Relaxed surfaces of PtTe (R-3m)

Miller indices refer to the conventional cell with roughly a = 4.0 Å, c = 20.0 Å. A slab's termination, or an adsorbate's site, needn't be the most stable one. Unless it was free, the lattice is the bulk crystal's, which may come from another functional.

A (0001) slab with O added as an adsorbate (OPt12Te12), relaxed in RPBE with the first 15 atoms held:
25
Lattice="0 6.8663 0 -5.9464 3.4331 0 0 0 25.0266" pbc="T T F"
Te 0 0 5.612
Te -1.982 3.433 5.612
Te -3.964 6.866 5.612
Pt -3.964 2.289 6.891
Pt 0 2.289 6.891
Pt -1.982 5.722 6.891
Pt -1.982 1.144 8.429
Pt -3.964 4.578 8.429
Pt 0 4.578 8.429
Te 0 0 9.728
Te -1.982 3.433 9.728
Te -3.964 6.866 9.728
Te -3.964 2.289 12.799
Te 0 2.289 12.799
Te -1.982 5.722 12.799
Pt -3.956 4.582 14.082
Pt -0.008 4.582 14.082
Pt -1.982 8.001 14.082
Pt -1.982 3.386 15.639
Pt -5.905 3.457 15.639
Pt -4.006 6.89 15.638
Te -1.983 5.723 16.784
Te -3.964 2.289 16.965
Te 0 2.288 16.965
O -1.989 5.726 18.623

A (0001) slab with O added as an adsorbate (OPt12Te12), relaxed in RPBE with the first 15 atoms held:
25
Lattice="0 6.8663 0 -5.9464 3.4331 0 0 0 25.0266" pbc="T T F"
Te 0 0 5.612
Te -1.982 3.433 5.612
Te -3.964 6.866 5.612
Pt -3.964 2.289 6.891
Pt 0 2.289 6.891
Pt -1.982 5.722 6.891
Pt -1.982 1.144 8.429
Pt -3.964 4.578 8.429
Pt 0 4.578 8.429
Te 0 0 9.728
Te -1.982 3.433 9.728
Te -3.964 6.866 9.728
Te -3.964 2.289 12.799
Te 0 2.289 12.799
Te -1.982 5.722 12.799
Pt -3.955 4.572 14.048
Pt -5.904 8.04 14.113
Pt -1.987 7.96 14.112
Pt -1.949 3.414 15.484
Pt -5.913 3.461 15.655
Pt -3.971 6.821 15.654
Te -0.062 2.325 16.924
Te -3.922 2.557 17.04
Te -2.189 5.555 17.039
O -3.339 4.22 18.157
